Relaxed structures from a DFT study of CH adsorbed on Al-terminated Al3Ta(110)

They can include metastable forms and reference structures, such as a clean host or a free molecule. Learned potentials proposed many of the starting structures, and made any amorphous part.

A slab (Al66CHTa18), relaxed in rev-vdW-DF2 with the first 48 atoms held:
86
Lattice="10.8783 0 0 -2.7196 12.8247 0 0 0 22.5" pbc="T T F"
Al 1.36 2.138 6
Al 4.079 2.138 6
Al 6.799 2.138 6
Al 9.518 2.138 6
Al -1.36 6.412 6
Al 1.36 6.412 6
Al 4.079 6.412 6
Al 6.799 6.412 6
Al -1.36 10.687 6
Al 1.36 10.687 6
Al 4.079 10.687 6
Al 6.799 10.687 6
Al 0 0 7.36
Ta 2.72 0 7.36
Al 5.439 0 7.36
Ta 8.159 0 7.36
Ta 0 4.275 7.36
Al 2.72 4.275 7.36
Ta 5.439 4.275 7.36
Al 8.159 4.275 7.36
Al 0 8.55 7.36
Ta 2.72 8.55 7.36
Al 5.439 8.55 7.36
Ta 8.159 8.55 7.36
Al 1.36 2.138 8.72
Al 4.079 2.138 8.72
Al 6.799 2.138 8.72
Al 9.518 2.138 8.72
Al -1.36 6.412 8.72
Al 1.36 6.412 8.72
Al 4.079 6.412 8.72
Al 6.799 6.412 8.72
Al -1.36 10.687 8.72
Al 1.36 10.687 8.72
Al 4.079 10.687 8.72
Al 6.799 10.687 8.72
Ta 0 0 10.079
Al 2.72 0 10.079
Ta 5.439 0 10.079
Al 8.159 0 10.079
Al 0 4.275 10.079
Ta 2.72 4.275 10.079
Al 5.439 4.275 10.079
Ta 8.159 4.275 10.079
Ta 0 8.55 10.079
Al 2.72 8.55 10.079
Ta 5.439 8.55 10.079
Al 8.159 8.55 10.079
Al 1.359 2.145 11.416
Al 4.079 2.137 11.408
Al 6.8 2.139 11.407
Al 9.518 2.146 11.415
Al 4.075 6.417 11.399
Al 6.803 6.417 11.4
Al -1.363 10.687 11.409
Al 1.363 10.688 11.409
Al 4.08 10.692 11.412
Al 6.797 10.691 11.41
Al -1.355 6.401 11.475
Al 1.354 6.4 11.476
Ta 8.158 0.01 12.783
Ta 5.436 4.265 12.772
Ta 2.726 8.554 12.781
Ta 8.152 8.558 12.78
Ta -0.001 12.82 12.793
Ta 0 4.317 12.895
Al -0.001 8.574 12.927
Al -0.003 0.014 12.998
Al 2.739 4.287 12.967
Al 8.136 4.292 12.965
Al 5.439 8.559 13.001
Al 2.721 12.822 12.993
Al 4.074 2.132 14.046
Al 6.802 2.135 14.045
Al 4.123 6.412 14.04
Al 6.754 6.414 14.041
Al 6.797 10.695 14.047
Al 1.359 2.143 14.061
Al 9.517 2.146 14.059
Al -1.372 10.7 14.057
Al 1.37 10.695 14.061
Al 4.08 10.689 14.051
Al 1.482 6.534 14.2
Al 9.394 6.537 14.201
C -0.001 5.487 14.854
H -0.001 5.003 15.835

A slab (Al66CHTa18), relaxed in rev-vdW-DF2 with the first 48 atoms held:
86
Lattice="10.8783 0 0 -2.7196 12.8247 0 0 0 22.5" pbc="T T F"
Al 1.36 2.138 6
Al 4.079 2.138 6
Al 6.799 2.138 6
Al 9.518 2.138 6
Al -1.36 6.412 6
Al 1.36 6.412 6
Al 4.079 6.412 6
Al 6.799 6.412 6
Al -1.36 10.687 6
Al 1.36 10.687 6
Al 4.079 10.687 6
Al 6.799 10.687 6
Al 0 0 7.36
Ta 2.72 0 7.36
Al 5.439 0 7.36
Ta 8.159 0 7.36
Ta 0 4.275 7.36
Al 2.72 4.275 7.36
Ta 5.439 4.275 7.36
Al 8.159 4.275 7.36
Al 0 8.55 7.36
Ta 2.72 8.55 7.36
Al 5.439 8.55 7.36
Ta 8.159 8.55 7.36
Al 1.36 2.138 8.72
Al 4.079 2.138 8.72
Al 6.799 2.138 8.72
Al 9.518 2.138 8.72
Al -1.36 6.412 8.72
Al 1.36 6.412 8.72
Al 4.079 6.412 8.72
Al 6.799 6.412 8.72
Al -1.36 10.687 8.72
Al 1.36 10.687 8.72
Al 4.079 10.687 8.72
Al 6.799 10.687 8.72
Ta 0 0 10.079
Al 2.72 0 10.079
Ta 5.439 0 10.079
Al 8.159 0 10.079
Al 0 4.275 10.079
Ta 2.72 4.275 10.079
Al 5.439 4.275 10.079
Ta 8.159 4.275 10.079
Ta 0 8.55 10.079
Al 2.72 8.55 10.079
Ta 5.439 8.55 10.079
Al 8.159 8.55 10.079
Al 1.37 2.13 11.408
Al 4.072 2.143 11.426
Al 6.793 2.134 11.413
Al 9.536 2.132 11.401
Al -1.343 6.414 11.401
Al 1.369 6.42 11.409
Al 4.071 6.411 11.424
Al 6.792 6.415 11.412
Al -1.354 10.682 11.415
Al 1.365 10.687 11.41
Al 4.09 10.695 11.413
Al 6.81 10.685 11.419
Ta 8.177 0.038 12.806
Ta 0.088 4.273 12.769
Ta 5.432 4.277 12.847
Ta 8.174 8.505 12.806
Ta 2.727 8.572 12.777
Ta 0.005 12.81 12.777
Al 8.35 4.273 12.855
Al 2.75 4.276 13.035
Al 0.02 8.564 12.996
Al 5.435 8.575 12.985
Al -2.7 12.8 13.001
Al 2.714 12.811 12.981
Al 1.403 2.127 14.049
Al 9.597 2.116 14.044
Al -1.28 6.426 14.045
Al 1.404 6.421 14.049
Al 4.074 2.085 14.086
Al 6.777 2.144 14.112
Al 6.777 6.407 14.103
Al 4.071 6.471 14.084
Al -1.362 10.671 14.062
Al 1.363 10.693 14.055
Al 4.097 10.702 14.065
Al 6.812 10.684 14.074
C 6.999 4.277 14.309
H 7.249 4.278 15.381
